Relaxed structures from a DFT study of interstitial F at the extrinsic stacking fault on (111) in Cu (Fm-3m)

They can include metastable forms and reference structures, such as a clean host or a free molecule. Learned potentials proposed many of the starting structures, and made any amorphous part.

A guest at one site (Cu156F), relaxed in r2SCAN:
157
Lattice="7.5852 -4.3793 0 0 8.7586 0 0 0 26.8477" pbc="T T T"
Cu 5.057 -2.919 2.049
Cu 3.793 -0.729 2.049
Cu 6.321 -0.73 2.049
Cu 5.057 1.46 2.049
Cu 1.264 3.65 2.049
Cu 3.793 3.65 2.049
Cu 6.321 3.65 2.049
Cu 0 5.839 2.049
Cu 2.528 5.839 2.049
Cu 7.584 -2.919 2.05
Cu 1.264 -0.73 2.05
Cu 2.529 1.461 2.05
Cu 6.321 -3.649 4.103
Cu 2.528 -1.459 4.103
Cu 5.057 -1.459 4.103
Cu 1.264 0.73 4.102
Cu 3.793 0.73 4.103
Cu 6.321 0.73 4.101
Cu 0 2.92 4.103
Cu 2.528 2.92 4.103
Cu 5.057 2.92 4.103
Cu 1.264 5.109 4.103
Cu 3.793 5.11 4.101
Cu 0 7.299 4.103
Cu 6.32 -2.189 6.157
Cu 0 0.001 6.156
Cu 2.528 0.001 6.156
Cu 5.058 0.002 6.157
Cu 7.584 0.001 6.157
Cu 1.264 2.19 6.156
Cu 3.794 2.191 6.157
Cu 6.322 2.189 6.157
Cu 2.53 4.38 6.157
Cu 5.056 4.381 6.157
Cu 1.264 6.568 6.157
Cu 3.792 6.568 6.157
Cu 5.053 -2.916 8.213
Cu 7.582 -2.917 8.208
Cu 3.796 -0.731 8.203
Cu 6.317 -0.727 8.213
Cu 2.531 1.462 8.208
Cu 5.061 1.463 8.213
Cu 6.318 3.648 8.203
Cu 1.264 3.654 8.203
Cu 3.797 3.652 8.213
Cu 0 5.835 8.213
Cu 2.528 5.835 8.213
Cu 1.264 8.026 8.208
Cu 2.557 -1.467 10.253
Cu 5.069 -1.466 10.29
Cu 1.264 0.73 10.259
Cu 3.814 0.709 10.253
Cu 6.321 0.73 10.287
Cu 0.007 2.949 10.253
Cu 2.521 2.949 10.253
Cu 5.045 2.913 10.29
Cu 7.556 2.912 10.253
Cu 1.264 5.124 10.29
Cu 3.793 5.11 10.287
Cu 6.3 5.089 10.253
Cu 7.446 -2.839 12.206
Cu 2.668 1.541 12.206
Cu 1.264 7.868 12.206
Cu 3.797 -0.732 12.375
Cu 6.314 -0.709 12.372
Cu 7.571 1.444 12.372
Cu 5.078 1.456 12.372
Cu 6.316 3.647 12.375
Cu 1.264 3.655 12.375
Cu 3.799 3.67 12.372
Cu 2.542 5.823 12.372
Cu 5.036 5.835 12.372
F 1.264 0.73 13.527
Cu 6.327 -2.193 14.454
Cu 5.102 -0.014 14.46
Cu 7.575 0.046 14.46
Cu 3.786 2.186 14.454
Cu 6.286 2.158 14.46
Cu 2.538 4.426 14.46
Cu 5.012 4.365 14.46
Cu 3.827 6.538 14.46
Cu 1.264 6.577 14.454
Cu 2.724 -0.112 14.654
Cu 1.264 2.415 14.654
Cu 7.39 4.267 14.654
Cu 6.346 -0.737 16.541
Cu 5.038 1.442 16.541
Cu 7.579 1.486 16.541
Cu 3.767 3.643 16.541
Cu 5.076 5.821 16.541
Cu 2.535 5.865 16.541
Cu 7.584 -2.918 16.591
Cu 3.846 -0.76 16.619
Cu 2.53 1.461 16.591
Cu 6.268 3.619 16.619
Cu 1.264 3.711 16.619
Cu 1.264 8.028 16.591
Cu 2.534 -1.459 18.636
Cu 5.077 -1.471 18.624
Cu 1.264 0.73 18.639
Cu 3.795 0.725 18.636
Cu 6.321 0.73 18.599
Cu 0.003 2.925 18.636
Cu 2.525 2.925 18.636
Cu 5.037 2.908 18.624
Cu 7.579 2.92 18.636
Cu 1.264 5.133 18.624
Cu 3.793 5.11 18.599
Cu 6.318 5.104 18.636
Cu 7.584 -4.379 20.688
Cu 3.798 -2.193 20.676
Cu 6.325 -2.191 20.685
Cu 2.529 0 20.688
Cu 5.062 -0.002 20.676
Cu 1.264 2.191 20.688
Cu 3.789 2.188 20.685
Cu 6.316 2.187 20.676
Cu 0 4.386 20.676
Cu 2.529 4.386 20.676
Cu 5.051 4.377 20.676
Cu 1.264 6.574 20.685
Cu 5.058 -2.921 22.734
Cu 1.264 -0.729 22.739
Cu 3.795 -0.731 22.733
Cu 6.323 -0.729 22.734
Cu 0 1.46 22.739
Cu 2.528 1.46 22.739
Cu 5.056 1.458 22.734
Cu 7.584 1.462 22.734
Cu 3.791 3.65 22.734
Cu 6.319 3.649 22.733
Cu 1.264 3.652 22.733
Cu 2.529 5.841 22.734
Cu 6.321 -3.65 24.789
Cu 2.529 -1.459 24.789
Cu 5.058 -1.46 24.788
Cu 1.264 0.73 24.791
Cu 3.793 0.729 24.789
Cu 6.321 0.73 24.788
Cu 0.001 2.921 24.789
Cu 2.527 2.921 24.789
Cu 5.056 2.92 24.788
Cu 7.584 2.92 24.789
Cu 1.264 5.11 24.788
Cu 3.793 5.11 24.788
Cu 3.793 -2.189 26.842
Cu 6.321 -2.189 26.842
Cu 0 0 26.844
Cu 2.528 0 26.844
Cu 5.057 0 26.842
Cu 1.264 2.19 26.844
Cu 3.793 2.19 26.842
Cu 6.321 2.19 26.842
Cu 0 4.38 26.842
Cu 2.528 4.38 26.842
Cu 5.057 4.379 26.842
Cu 1.264 6.569 26.842

A guest at one site (Cu156F), relaxed in r2SCAN:
157
Lattice="7.5852 -4.3793 0 0 8.7586 0 0 0 26.8477" pbc="T T T"
Cu 7.584 -2.92 2.031
Cu 3.791 -0.73 2.036
Cu 6.318 -0.729 2.041
Cu 2.53 1.46 2.031
Cu 5.06 1.46 2.041
Cu 1.264 3.646 2.036
Cu 6.323 3.649 2.036
Cu 3.796 3.65 2.041
Cu 0 5.834 2.041
Cu 2.529 5.834 2.041
Cu 5.054 5.839 2.041
Cu 1.264 8.026 2.031
Cu 6.319 -3.647 4.085
Cu 5.046 -1.455 4.094
Cu 7.581 -1.461 4.085
Cu 1.264 0.729 4.075
Cu 3.795 0.732 4.085
Cu 6.321 0.729 4.107
Cu 2.533 2.918 4.085
Cu 5.068 2.925 4.094
Cu 1.264 5.096 4.094
Cu 3.793 5.108 4.107
Cu 0.002 7.294 4.085
Cu 2.527 7.294 4.085
Cu 6.299 -2.178 6.126
Cu 2.531 -0.003 6.12
Cu 1.264 2.191 6.12
Cu 3.815 2.201 6.126
Cu 7.583 4.377 6.12
Cu 1.264 6.542 6.126
Cu 5.046 0.009 6.162
Cu 7.582 -0.015 6.162
Cu 6.335 2.193 6.162
Cu 2.532 4.364 6.162
Cu 5.068 4.388 6.162
Cu 3.779 6.572 6.162
Cu 7.527 -2.887 8.12
Cu 2.587 1.492 8.12
Cu 1.264 7.96 8.12
Cu 5.037 -2.903 8.218
Cu 3.771 -0.719 8.233
Cu 6.296 -0.723 8.218
Cu 5.077 1.476 8.218
Cu 1.264 3.623 8.233
Cu 3.818 3.657 8.218
Cu 6.343 3.661 8.233
Cu 0.005 5.812 8.218
Cu 2.524 5.812 8.218
Cu 1.264 0.729 9.88
Cu 6.298 -3.635 10.291
Cu 5.039 -1.451 10.308
Cu 7.56 -1.449 10.291
Cu 3.816 0.745 10.291
Cu 6.321 0.729 10.288
Cu 2.554 2.93 10.291
Cu 5.075 2.929 10.308
Cu 1.264 5.087 10.308
Cu 3.793 5.108 10.288
Cu 0.003 7.27 10.291
Cu 2.526 7.27 10.291
F 1.264 0.729 11.798
Cu 3.78 -0.723 12.399
Cu 6.264 -0.679 12.389
Cu 7.569 1.383 12.389
Cu 5.13 1.482 12.389
Cu 1.264 3.633 12.399
Cu 3.85 3.7 12.389
Cu 6.334 3.656 12.399
Cu 2.545 5.762 12.389
Cu 4.984 5.862 12.389
Cu 7.31 -2.762 12.554
Cu 2.804 1.617 12.554
Cu 1.264 7.71 12.554
Cu 2.53 -0.002 14.516
Cu 5.038 0.023 14.48
Cu 7.574 -0.029 14.48
Cu 1.264 2.19 14.516
Cu 6.351 2.193 14.48
Cu 2.54 4.35 14.48
Cu 5.076 4.402 14.48
Cu 7.584 4.377 14.516
Cu 3.763 6.572 14.48
Cu 6.261 -2.156 14.563
Cu 3.853 2.223 14.563
Cu 1.264 6.498 14.563
Cu 7.583 -2.919 16.564
Cu 3.8 -0.735 16.559
Cu 6.316 -0.721 16.575
Cu 7.579 1.449 16.575
Cu 2.531 1.46 16.564
Cu 5.068 1.458 16.575
Cu 6.314 3.644 16.559
Cu 1.264 3.657 16.559
Cu 3.798 3.659 16.575
Cu 2.535 5.828 16.575
Cu 5.046 5.837 16.575
Cu 1.264 8.024 16.564
Cu 2.529 -1.46 18.616
Cu 5.057 -1.461 18.625
Cu 1.264 0.729 18.615
Cu 3.792 0.728 18.616
Cu 6.321 0.729 18.63
Cu 0.001 2.919 18.616
Cu 2.527 2.919 18.616
Cu 5.057 2.919 18.625
Cu 1.264 5.108 18.625
Cu 3.793 5.108 18.63
Cu 6.322 5.107 18.616
Cu -0.001 7.299 18.616
Cu 3.791 -2.19 20.676
Cu 6.322 -2.192 20.671
Cu 0.001 -0.001 20.671
Cu 2.528 -0.001 20.671
Cu 5.055 -0.001 20.676
Cu 1.264 2.188 20.671
Cu 3.792 2.188 20.671
Cu 6.323 2.19 20.676
Cu 0.001 4.376 20.676
Cu 2.528 4.376 20.676
Cu 5.059 4.379 20.676
Cu 1.264 6.569 20.671
Cu 5.057 -2.92 22.726
Cu 3.792 -0.73 22.727
Cu 6.32 -0.731 22.726
Cu 0 1.459 22.725
Cu 2.529 1.459 22.725
Cu 5.057 1.46 22.726
Cu 1.264 3.647 22.727
Cu 3.794 3.648 22.726
Cu 6.322 3.649 22.727
Cu 0.001 5.837 22.726
Cu 2.528 5.837 22.726
Cu 1.264 8.027 22.725
Cu 6.321 -3.649 24.779
Cu 5.056 -1.46 24.78
Cu 7.584 -1.461 24.779
Cu 1.264 0.729 24.778
Cu 3.793 0.73 24.779
Cu 6.321 0.729 24.779
Cu 2.53 2.918 24.779
Cu 5.058 2.919 24.78
Cu 1.264 5.106 24.78
Cu 3.793 5.108 24.779
Cu 0.001 7.297 24.779
Cu 2.528 7.297 24.779
Cu 6.32 -2.19 26.833
Cu 2.529 -0.002 26.829
Cu 5.057 0 26.833
Cu 1.264 2.189 26.829
Cu 3.794 2.189 26.833
Cu 6.322 2.188 26.833
Cu 0 4.377 26.833
Cu 2.529 4.377 26.833
Cu 5.057 4.379 26.833
Cu 1.264 6.566 26.833
Cu 3.792 6.568 26.833
Cu -0.001 8.757 26.829

A guest at one site (Cu156F), relaxed in r2SCAN:
157
Lattice="7.5852 -4.3793 0 0 8.7586 0 0 0 26.8477" pbc="T T T"
Cu 5.057 -2.92 2.041
Cu 3.791 -0.732 2.029
Cu 6.316 -0.727 2.036
Cu 0 1.461 2.029
Cu 2.529 1.459 2.025
Cu 5.058 1.461 2.029
Cu 1.263 3.648 2.029
Cu 3.795 3.648 2.029
Cu 6.327 3.652 2.036
Cu 0 5.838 2.041
Cu 2.529 5.831 2.036
Cu 1.266 8.026 2.029
Cu 6.328 -3.644 4.096
Cu 5.048 -1.458 4.096
Cu 7.574 -1.454 4.079
Cu 1.263 0.728 4.076
Cu 3.795 0.728 4.076
Cu 6.314 0.735 4.096
Cu 2.529 2.92 4.076
Cu 5.069 2.925 4.079
Cu 1.263 5.099 4.096
Cu 3.795 5.099 4.096
Cu 0.009 7.301 4.096
Cu 2.529 7.284 4.079
Cu 2.529 -0.043 6.101
Cu 1.229 2.21 6.101
Cu 3.829 2.21 6.101
Cu 6.309 -2.181 6.153
Cu 0.008 0.004 6.164
Cu 5.049 0.004 6.164
Cu 7.571 0.005 6.153
Cu 6.334 2.198 6.153
Cu 2.529 4.369 6.164
Cu 5.072 4.384 6.153
Cu 1.267 6.553 6.153
Cu 3.791 6.553 6.153
Cu 2.529 1.459 7.944
Cu 5.057 -2.92 8.207
Cu 7.563 -2.916 8.22
Cu 3.801 -0.752 8.22
Cu 6.323 -0.732 8.234
Cu 5.08 1.463 8.22
Cu 6.32 3.648 8.234
Cu 1.25 3.666 8.22
Cu 3.808 3.666 8.22
Cu 0 5.838 8.207
Cu 2.529 5.84 8.234
Cu 1.257 8.006 8.22
F 2.529 1.459 9.939
Cu 5.138 -1.536 10.32
Cu 2.529 -1.442 10.334
Cu 6.427 0.697 10.32
Cu 7.505 2.843 10.32
Cu 0.017 2.909 10.334
Cu 5.041 2.909 10.334
Cu 6.215 5.076 10.32
Cu 1.239 5.216 10.32
Cu 3.818 5.216 10.32
Cu 0.911 0.525 10.396
Cu 4.147 0.525 10.396
Cu 2.529 3.327 10.396
Cu 5.057 -2.92 12.434
Cu 7.568 -2.903 12.44
Cu 3.787 -0.755 12.44
Cu 6.308 -0.723 12.413
Cu 5.075 1.476 12.44
Cu 1.241 3.655 12.44
Cu 3.817 3.655 12.44
Cu 6.335 3.657 12.413
Cu 0 5.838 12.434
Cu 2.529 5.822 12.413
Cu 1.271 8.004 12.44
Cu 2.529 1.459 12.475
Cu 6.314 -2.184 14.493
Cu 0.002 0 14.489
Cu 2.529 -0.008 14.496
Cu 5.055 0 14.489
Cu 7.576 0.002 14.493
Cu 1.258 2.193 14.496
Cu 3.8 2.193 14.496
Cu 6.329 2.195 14.493
Cu 2.529 4.376 14.489
Cu 5.066 4.382 14.493
Cu 1.267 6.558 14.493
Cu 3.791 6.558 14.493
Cu 3.793 -0.732 16.549
Cu -0.001 1.459 16.549
Cu 5.058 1.459 16.549
Cu 1.264 3.649 16.549
Cu 3.794 3.649 16.549
Cu 1.265 8.027 16.549
Cu 5.057 -2.92 16.556
Cu 6.32 -0.73 16.554
Cu 2.529 1.459 16.55
Cu 6.323 3.649 16.554
Cu 0 5.838 16.556
Cu 2.529 5.836 16.554
Cu 6.322 -3.65 18.607
Cu 2.529 -1.46 18.606
Cu 5.056 -1.46 18.607
Cu 1.264 0.729 18.604
Cu 3.793 0.729 18.604
Cu 6.32 0.729 18.607
Cu 0.001 2.918 18.606
Cu 2.529 2.919 18.604
Cu 5.056 2.918 18.606
Cu 1.265 5.107 18.607
Cu 3.793 5.107 18.607
Cu 0.001 7.299 18.607
Cu 6.321 -2.19 20.661
Cu 0.001 -0.001 20.662
Cu 2.529 -0.001 20.66
Cu 5.057 -0.001 20.662
Cu 1.265 2.189 20.66
Cu 3.793 2.189 20.66
Cu 6.322 2.19 20.661
Cu 0 4.378 20.661
Cu 2.529 4.378 20.662
Cu 5.058 4.378 20.661
Cu 1.265 6.567 20.661
Cu 3.792 6.567 20.661
Cu 5.057 -2.92 22.715
Cu 1.266 -0.731 22.715
Cu 3.792 -0.731 22.715
Cu 6.321 -0.73 22.716
Cu 0 1.46 22.715
Cu 2.529 1.459 22.715
Cu 5.057 1.46 22.715
Cu 1.264 3.648 22.715
Cu 3.794 3.648 22.715
Cu 6.322 3.649 22.716
Cu 0 5.838 22.715
Cu 2.529 5.837 22.716
Cu 6.322 -3.65 24.771
Cu 5.057 -1.461 24.771
Cu 1.264 0.728 24.768
Cu 3.794 0.728 24.768
Cu 6.321 0.729 24.771
Cu -0.001 2.919 24.771
Cu 2.529 2.92 24.768
Cu 5.058 2.919 24.771
Cu 1.264 5.108 24.771
Cu 3.793 5.108 24.771
Cu 0.001 7.298 24.771
Cu 2.529 7.297 24.771
Cu 6.32 -2.189 26.827
Cu 0.001 0 26.824
Cu 2.529 -0.001 26.821
Cu 5.056 0 26.824
Cu 7.584 0 26.827
Cu 1.264 2.189 26.821
Cu 3.794 2.189 26.821
Cu 6.323 2.19 26.827
Cu 2.529 4.377 26.824
Cu 5.059 4.379 26.827
Cu 1.265 6.566 26.827
Cu 3.793 6.566 26.827

A guest at one site (Cu156F), relaxed in r2SCAN:
157
Lattice="7.5852 -4.3793 0 0 8.7586 0 0 0 26.8477" pbc="T T T"
Cu 5.053 -2.918 2.027
Cu 1.264 -0.731 2.023
Cu 3.792 -0.729 2.03
Cu 6.32 -0.733 2.03
Cu 0.001 1.458 2.023
Cu 2.533 1.461 2.027
Cu 5.06 1.459 2.03
Cu 1.266 3.646 2.03
Cu 6.322 3.649 2.023
Cu 3.795 3.65 2.03
Cu 0.001 5.833 2.027
Cu 2.526 5.838 2.03
Cu 6.319 -3.649 4.07
Cu 2.526 -1.459 4.083
Cu 5.048 -1.458 4.086
Cu 1.267 0.73 4.07
Cu 3.8 0.736 4.086
Cu 6.324 0.719 4.086
Cu 0.001 2.915 4.083
Cu 2.538 2.921 4.086
Cu 5.061 2.92 4.083
Cu 1.263 5.098 4.086
Cu 3.786 5.115 4.086
Cu 0.001 7.295 4.07
Cu 6.292 -2.183 6.119
Cu 0.001 -0.001 6.12
Cu 2.55 0.021 6.119
Cu 1.295 2.196 6.119
Cu 6.33 2.159 6.119
Cu 5.036 4.4 6.119
Cu 1.256 6.538 6.119
Cu 3.778 -2.182 6.16
Cu 5.057 -0.001 6.155
Cu 3.808 2.197 6.16
Cu 0.001 4.361 6.16
Cu 2.529 4.378 6.155
Cu 1.4 -0.809 8.066
Cu 0.001 1.615 8.066
Cu 6.186 3.57 8.066
Cu 5.052 -2.917 8.238
Cu 3.812 -0.726 8.237
Cu 6.307 -0.717 8.237
Cu 5.052 1.439 8.237
Cu 2.535 1.462 8.238
Cu 1.279 3.662 8.237
Cu 3.774 3.654 8.237
Cu 0.001 5.832 8.238
Cu 2.534 5.819 8.237
F 0.001 -0.001 9.397
Cu 2.522 -1.457 10.32
Cu 5.022 -1.429 10.325
Cu 3.839 0.744 10.325
Cu 6.312 0.682 10.325
Cu 0.001 2.91 10.32
Cu 5.065 2.923 10.32
Cu 2.565 2.95 10.325
Cu 1.274 5.061 10.325
Cu 3.748 5.123 10.325
Cu 6.125 -3.537 10.518
Cu 1.461 0.842 10.518
Cu 0.001 7.071 10.518
Cu 6.315 -0.757 12.405
Cu 3.774 -0.712 12.405
Cu 5.083 1.466 12.405
Cu 1.271 3.623 12.405
Cu 3.812 3.667 12.405
Cu 2.503 5.845 12.405
Cu 5.004 -2.89 12.483
Cu 1.266 -0.732 12.454
Cu 0.001 1.461 12.454
Cu 2.582 1.49 12.483
Cu 6.32 3.647 12.454
Cu 0.001 5.776 12.483
Cu 3.775 -2.18 14.493
Cu 6.317 -2.191 14.504
Cu 0.001 -0.001 14.505
Cu 2.531 0.003 14.504
Cu 5.057 -0.001 14.469
Cu 1.27 2.189 14.504
Cu 3.811 2.199 14.493
Cu 6.324 2.184 14.504
Cu 0.001 4.358 14.493
Cu 2.529 4.378 14.469
Cu 5.055 4.382 14.504
Cu 1.262 6.564 14.504
Cu 5.055 -2.919 16.556
Cu 1.266 -0.732 16.558
Cu 3.797 -0.73 16.551
Cu 6.319 -0.729 16.551
Cu 0.001 1.46 16.558
Cu 2.531 1.46 16.556
Cu 5.057 1.455 16.551
Cu 3.79 3.65 16.551
Cu 6.32 3.647 16.558
Cu 1.268 3.651 16.551
Cu 0.001 5.835 16.556
Cu 2.53 5.834 16.551
Cu 6.321 -3.65 18.607
Cu 2.53 -1.462 18.605
Cu 5.058 -1.461 18.607
Cu 1.265 0.729 18.607
Cu 3.793 0.728 18.607
Cu 6.321 0.73 18.607
Cu 0.001 2.92 18.605
Cu 2.528 2.919 18.607
Cu 5.056 2.918 18.605
Cu 1.266 5.109 18.607
Cu 3.793 5.107 18.607
Cu 0.001 7.297 18.607
Cu 3.793 -2.191 20.66
Cu 6.322 -2.191 20.66
Cu 0.001 -0.001 20.659
Cu 2.529 -0.001 20.66
Cu 5.057 -0.001 20.662
Cu 1.264 2.188 20.66
Cu 3.793 2.188 20.66
Cu 6.321 2.189 20.66
Cu 0.001 4.378 20.66
Cu 2.529 4.378 20.662
Cu 5.058 4.378 20.66
Cu 1.265 6.568 20.66
Cu 5.057 -2.92 22.713
Cu 1.265 -0.731 22.714
Cu 3.793 -0.731 22.714
Cu 6.322 -0.731 22.714
Cu 0.001 1.458 22.714
Cu 2.529 1.459 22.713
Cu 5.058 1.459 22.714
Cu 1.265 3.648 22.714
Cu 3.794 3.648 22.714
Cu 6.322 3.648 22.714
Cu 0.001 5.837 22.713
Cu 2.529 5.838 22.714
Cu 6.321 -3.65 24.767
Cu 2.528 -1.461 24.768
Cu 5.056 -1.461 24.768
Cu 1.266 0.729 24.767
Cu 3.794 0.73 24.768
Cu 6.322 0.728 24.768
Cu 0.001 2.918 24.768
Cu 2.53 2.918 24.768
Cu 5.058 2.919 24.768
Cu 1.264 5.107 24.768
Cu 3.793 5.109 24.768
Cu 0.001 7.297 24.767
Cu 3.791 -2.19 26.822
Cu 6.321 -2.191 26.821
Cu 0.001 -0.001 26.817
Cu 2.529 0 26.821
Cu 5.057 -0.001 26.822
Cu 1.265 2.188 26.821
Cu 3.795 2.19 26.822
Cu 6.322 2.188 26.821
Cu 0.001 4.376 26.822
Cu 2.529 4.378 26.822
Cu 5.057 4.379 26.821
Cu 1.264 6.567 26.821

A guest at one site (Cu156F), relaxed in r2SCAN:
157
Lattice="7.5852 -4.3793 0 0 8.7586 0 0 0 26.8477" pbc="T T T"
Cu 3.787 -2.187 0.007
Cu 6.309 -2.172 0.022
Cu 2.55 0.001 0.022
Cu 5.057 0 0.026
Cu 1.276 2.208 0.022
Cu 3.798 2.193 0.007
Cu 6.311 2.171 0.022
Cu 0 4.374 0.007
Cu 2.528 4.379 0.026
Cu 5.035 4.381 0.022
Cu 1.274 6.55 0.022
Cu 0 0 0.433
Cu 5.071 -2.928 2.081
Cu 3.811 -0.743 2.091
Cu 6.323 -0.708 2.091
Cu 2.514 1.452 2.081
Cu 5.037 1.451 2.091
Cu 3.774 3.637 2.091
Cu 1.262 3.672 2.091
Cu 2.548 5.83 2.091
Cu 0 5.855 2.081
Cu 1.324 -0.764 2.19
Cu 0 1.529 2.19
Cu 6.261 3.615 2.19
Cu 5.07 -1.464 4.15
Cu 3.782 0.72 4.15
Cu 6.317 0.744 4.15
Cu 2.515 2.916 4.15
Cu 1.268 5.123 4.15
Cu 3.803 5.099 4.15
Cu 6.318 -3.648 4.189
Cu 2.552 -1.474 4.183
Cu 1.267 0.732 4.189
Cu 0 2.948 4.183
Cu 5.033 2.906 4.183
Cu 0 7.296 4.189
Cu 3.804 -2.196 6.217
Cu 6.324 -2.186 6.225
Cu 0 0 6.233
Cu 2.53 -0.004 6.225
Cu 5.057 0 6.206
Cu 1.261 2.193 6.225
Cu 3.781 2.183 6.217
Cu 6.316 2.19 6.225
Cu 0 4.392 6.217
Cu 2.528 4.379 6.206
Cu 5.055 4.375 6.225
Cu 1.269 6.569 6.225
Cu 5.059 -2.921 8.274
Cu 1.265 -0.73 8.278
Cu 3.795 -0.732 8.269
Cu 6.321 -0.727 8.269
Cu 0 1.461 8.278
Cu 2.526 1.458 8.274
Cu 5.054 1.458 8.269
Cu 3.79 3.648 8.269
Cu 6.32 3.649 8.278
Cu 1.264 3.653 8.269
Cu 0 5.842 8.274
Cu 2.531 5.838 8.269
Cu 6.32 -3.649 10.333
Cu 2.53 -1.461 10.329
Cu 5.057 -1.46 10.329
Cu 1.265 0.73 10.333
Cu 3.792 0.73 10.329
Cu 6.321 0.73 10.329
Cu 0 2.921 10.329
Cu 2.528 2.92 10.329
Cu 5.055 2.919 10.329
Cu 1.264 5.109 10.329
Cu 3.793 5.109 10.329
Cu 0 7.298 10.333
Cu 5.056 -2.919 12.386
Cu 1.265 -0.73 12.386
Cu 3.792 -0.73 12.386
Cu 6.321 -0.73 12.386
Cu 0 1.461 12.386
Cu 2.529 1.46 12.386
Cu 5.056 1.46 12.386
Cu 1.264 3.65 12.386
Cu 3.793 3.649 12.386
Cu 6.32 3.649 12.386
Cu 0 5.838 12.386
Cu 2.529 5.839 12.386
Cu 3.792 -2.189 14.443
Cu 6.32 -2.19 14.442
Cu 0 0 14.44
Cu 2.528 0.001 14.442
Cu 5.057 0 14.442
Cu 1.265 2.189 14.442
Cu 3.793 2.19 14.443
Cu 6.322 2.189 14.442
Cu 0 4.378 14.443
Cu 2.528 4.379 14.442
Cu 5.057 4.381 14.442
Cu 1.263 6.568 14.442
Cu 5.055 -2.918 16.502
Cu 1.264 -0.73 16.496
Cu 3.792 -0.728 16.5
Cu 6.32 -0.731 16.5
Cu 0 1.459 16.496
Cu 2.53 1.461 16.502
Cu 5.058 1.46 16.5
Cu 1.265 3.648 16.5
Cu 6.321 3.65 16.496
Cu 3.793 3.651 16.5
Cu 0 5.837 16.502
Cu 2.527 5.839 16.5
Cu 6.321 -3.649 18.547
Cu 2.523 -1.457 18.547
Cu 1.264 0.73 18.547
Cu 0 2.914 18.547
Cu 5.062 2.923 18.547
Cu 0 7.299 18.547
Cu 5.052 -1.456 18.556
Cu 3.798 0.733 18.556
Cu 6.32 0.724 18.556
Cu 2.533 2.923 18.556
Cu 1.265 5.103 18.556
Cu 3.787 5.112 18.556
Cu 3.768 -2.175 20.604
Cu 6.314 -2.19 20.596
Cu 0 0 20.6
Cu 2.531 0.006 20.596
Cu 5.057 0 20.633
Cu 1.271 2.189 20.596
Cu 3.817 2.204 20.604
Cu 6.325 2.184 20.596
Cu 0 4.351 20.604
Cu 2.528 4.379 20.633
Cu 5.054 4.386 20.596
Cu 1.26 6.564 20.596
Cu 4.995 -2.884 22.603
Cu 1.267 -0.731 22.644
Cu 0 1.463 22.644
Cu 2.59 1.496 22.603
Cu 6.318 3.648 22.644
Cu 0 5.767 22.603
Cu 6.311 -0.761 22.692
Cu 3.77 -0.706 22.692
Cu 5.089 1.467 22.692
Cu 1.274 3.618 22.692
Cu 3.815 3.674 22.692
Cu 2.496 5.846 22.692
Cu 6.047 -3.491 24.606
Cu 1.538 0.888 24.606
Cu 0 6.983 24.606
Cu 2.518 -1.454 24.765
Cu 5.001 -1.408 24.778
Cu 6.304 0.656 24.778
Cu 3.865 0.752 24.778
Cu 0 2.908 24.765
Cu 5.067 2.926 24.765
Cu 2.584 2.971 24.778
Cu 1.281 5.035 24.778
Cu 3.72 5.132 24.778
F 0 0 25.365
